Relaxed structures: I4/mmm In(110) on I41/amd TiO2(112)

5 cells of In(110) on 2 of TiO2(112), with [1-1-3] along [3-1-1]; the film is strained by +3.7% and +2.1% in the plane and −4.6% along its normal. The learned potential PET-MAD placed the film on the substrate, for up to three pairs of terminations. DFT then relaxed up to 6 Å on each side of the interface, with the rest of the substrate held and the rest of the film rigid, and the same atoms of each slab alone.

The interface (In25O64Ti32), relaxed in r2SCAN+rVV10:
121
Lattice="5.3533 5.4594 0 -5.3533 5.4594 0 0 0 43.2" pbc="T T F"
O -0.078 2.22 6.954
O -1.263 4.95 6.956
O 4.09 4.95 6.956
O -0.078 7.679 6.954
Ti -0.217 3.733 7.941
Ti -1.125 6.464 7.941
Ti 4.228 6.464 7.941
Ti -0.217 9.193 7.941
O 0.067 0.151 8.935
O -1.406 2.88 8.936
O 0.067 5.61 8.935
O -1.406 8.339 8.936
O 1.334 3.515 9.198
O -2.674 6.245 9.196
O 2.679 6.245 9.196
O 1.334 8.975 9.198
Ti -3.934 5.182 10.22
Ti 1.419 5.182 10.22
Ti -2.759 7.912 10.223
Ti 2.595 7.912 10.223
O 1.326 1.464 11.189
O -2.665 4.193 11.19
O 2.688 4.193 11.19
O 1.326 6.923 11.189
O -1.363 2.121 11.573
O 0.023 4.851 11.572
O -1.363 7.58 11.573
O 0.023 10.311 11.572
Ti 0 1.102 12.535
Ti -1.338 3.832 12.535
Ti 0 6.561 12.535
Ti -1.338 9.291 12.535
O 0 2.831 13.508
O -1.338 5.561 13.508
O 4.015 5.561 13.508
O 0 8.291 13.508
O -2.677 3.52 13.895
O 2.677 3.52 13.895
O -4.015 6.25 13.895
O 1.338 6.25 13.895
Ti 1.338 2.519 14.868
Ti -2.677 5.249 14.868
Ti 2.677 5.249 14.868
Ti 1.338 7.979 14.868
O -4.015 4.249 15.841
O 1.338 4.249 15.841
O -2.677 6.979 15.841
O 2.677 6.978 15.841
O 0 2.208 16.228
O -1.338 4.937 16.228
O 4.015 4.937 16.228
O 0 7.667 16.228
Ti 0 3.937 17.201
Ti -1.338 6.667 17.201
Ti 4.015 6.667 17.201
Ti 0 9.396 17.201
O 0 0.207 18.174
O -1.338 2.937 18.174
O 0 5.666 18.174
O -1.338 8.396 18.174
O 1.338 3.625 18.561
O -2.677 6.355 18.561
O 2.677 6.355 18.561
O 1.338 9.084 18.561
Ti -4.015 5.354 19.534
Ti 1.338 5.354 19.534
Ti -2.677 8.084 19.534
Ti 2.677 8.084 19.534
O 1.306 1.614 20.523
O -2.644 4.346 20.52
O 2.705 4.343 20.524
O 1.311 7.075 20.526
O -1.36 2.252 20.917
O 0.026 4.98 20.922
O -1.363 7.707 20.924
O 0.021 10.436 20.921
Ti -0.053 1.269 21.834
Ti -1.289 4.001 21.834
Ti -0.041 6.732 21.843
Ti -1.294 9.458 21.838
O 4.05 5.636 22.949
O -0.044 2.903 22.953
O -1.294 5.635 22.954
O -0.044 8.367 22.957
O -2.676 3.58 23.137
O -4.027 6.304 23.146
O 2.676 3.583 23.158
O 1.337 6.306 23.16
Ti 1.475 2.707 24.12
Ti -2.822 5.431 24.098
Ti 2.542 5.426 24.132
Ti 1.485 8.155 24.11
O -3.863 4.228 25.196
O 1.449 4.231 25.206
O -2.807 6.963 25.182
O 2.55 6.973 25.198
In -0.265 9.99 26.586
In -1.214 1.861 26.764
In -1.184 7.213 26.753
In 0.015 4.541 26.941
In -3.368 5.772 28.358
In 1.941 6.242 28.707
In 2.257 3.254 29.15
In 0.259 8.579 29.489
In -0.564 0.919 29.835
In -1.382 4.16 29.815
In 0.553 3.017 31.881
In 3.765 4.108 31.881
In -3.729 5.2 31.881
In -0.517 6.292 31.881
In 2.695 7.384 31.881
In -0.516 0.827 34.108
In -1.587 4.103 34.108
In 1.625 5.195 34.108
In -2.657 7.379 34.108
In 0.554 8.471 34.108
In 0.555 3.015 36.337
In 3.767 4.107 36.337
In -3.728 5.199 36.337
In -0.516 6.291 36.337
In 2.696 7.383 36.337

The strained slab of I4/mmm In(110) alone (In25), relaxed in r2SCAN+rVV10:
25
Lattice="5.3533 5.4594 0 -5.3533 5.4594 0 0 0 22.4" pbc="T T F"
In 0.533 2.977 6.487
In 3.745 4.069 6.487
In -3.75 5.16 6.487
In -0.538 6.252 6.487
In 2.674 7.344 6.487
In -0.538 0.794 8.871
In -1.608 4.07 8.871
In 1.604 5.162 8.871
In -2.679 7.345 8.871
In 0.533 8.437 8.871
In 0.533 2.977 11.203
In 3.745 4.069 11.203
In -3.749 5.161 11.203
In -0.537 6.253 11.203
In 2.675 7.345 11.203
In -0.536 0.788 13.431
In -1.607 4.064 13.431
In 1.605 5.156 13.431
In -2.677 7.34 13.431
In 0.534 8.431 13.431
In 0.535 2.976 15.659
In 3.747 4.068 15.659
In -3.748 5.16 15.659
In -0.536 6.252 15.659
In 2.676 7.343 15.659
